Relaxed structures from a DFT study of a free-standing (100) film of 4 cation layers cut from polar orthorhombic (Pca21) Hf0.5Zr0.5O2; polar axis c, Hf and Zr in alternate planes, in-plane lattice relaxed, with areas as cut, bare, faces named by its polarization as cut

They can include metastable forms, forms that only their symmetry keeps from distorting, and reference structures, such as a clean host or a free molecule. Many lattices were held, and may come from another functional. Learned potentials proposed many of the starting structures, and made any amorphous part.

A film (4 Hf, 16 O and 4 Zr atoms), relaxed in r2SCAN+rVV10 with the lattice free:
24
Lattice="5.0799 0.3676 0 0.3693 5.0795 0 0 0 23.8" pbc="T T F"
O 2.656 2.68 7.008
O 5.34 5.408 7.006
Zr 1.459 3.862 8.034
Hf 3.816 1.507 8.096
O 5.194 2.854 8.875
O 2.808 5.238 8.889
O 2.674 2.688 9.675
O 5.364 5.438 9.662
Hf 1.264 1.307 10.497
Zr 3.995 4.042 10.537
O 2.813 0.534 11.533
O 0.521 2.891 11.492
O 0.273 0.352 12.267
O 3.061 3.074 12.307
Hf 3.804 1.491 13.304
Zr 1.456 3.859 13.261
O 5.215 2.873 14.125
O 2.825 5.254 14.139
O 2.655 2.67 14.924
O 5.35 5.423 14.91
Hf 1.278 1.324 15.705
Zr 4.001 4.047 15.764
O 5.198 2.865 16.792
O 2.803 5.226 16.794
